Relaxed structures from a DFT study of one Cr atom on free-standing graphene with a single C vacancy, at 2% biaxial tension

They can include metastable forms and reference structures, such as a clean host or a free molecule. Learned potentials proposed many of the starting structures, and made any amorphous part.

A slab (C71Cr), relaxed in r2SCAN+rVV10:
72
Lattice="15.0231 0 0 -7.5115 13.0104 0 0 0 14" pbc="T T F"
C 5.026 0.001 6.383
C 7.51 0.002 6.364
C 9.992 0.001 6.386
C 5.014 1.447 6.392
C 7.51 1.447 6.371
C 10.005 1.447 6.396
C 3.759 2.172 6.422
C 6.26 2.171 6.377
C 8.759 2.171 6.379
C 11.261 2.172 6.426
C -1.266 3.649 6.419
C 1.262 3.649 6.417
C 3.759 3.622 6.393
C 6.26 3.616 6.377
C 8.76 3.616 6.379
C 11.261 3.622 6.396
C 5.008 4.339 6.377
C 7.509 4.338 6.376
C 10.011 4.339 6.379
C -2.516 4.356 6.387
C -0.002 4.358 6.401
C 2.512 4.356 6.385
C -2.509 5.793 6.366
C -0.002 5.795 6.369
C 2.505 5.793 6.365
C 5.006 5.783 6.37
C 7.51 5.781 6.377
C 10.013 5.783 6.371
C -1.255 6.512 6.36
C 1.251 6.512 6.36
C 3.754 6.506 6.363
C 6.258 6.503 6.376
C 8.761 6.503 6.377
C 11.265 6.506 6.364
C -3.751 7.944 6.363
C 3.747 7.944 6.363
C 6.254 7.944 6.391
C 8.765 7.944 6.391
C -1.252 7.953 6.353
C 1.248 7.953 6.353
C -4.999 8.656 6.382
C -2.501 8.671 6.358
C -0.002 8.674 6.352
C 2.497 8.671 6.359
C 4.995 8.656 6.383
C 7.51 8.669 6.42
C -4.986 10.092 6.413
C -2.495 10.114 6.365
C -0.002 10.118 6.353
C 2.492 10.114 6.367
C 4.983 10.092 6.415
C -3.74 10.832 6.396
C -1.248 10.84 6.358
C 1.244 10.84 6.359
C 3.736 10.832 6.399
C -3.722 12.282 6.413
C -1.244 12.286 6.363
C 1.24 12.286 6.365
C 3.718 12.282 6.417
C 2.517 1.455 6.503
C 12.503 1.455 6.507
C -1.268 2.217 6.523
C 1.264 2.217 6.52
C 7.51 10.103 6.501
C -6.227 10.807 6.517
C 6.223 10.807 6.518
C -4.962 12.999 6.518
C 4.958 12.999 6.521
C -0.002 1.585 6.681
C -6.141 12.219 6.677
C 6.138 12.219 6.679
Cr 15.022 -0.001 7.648
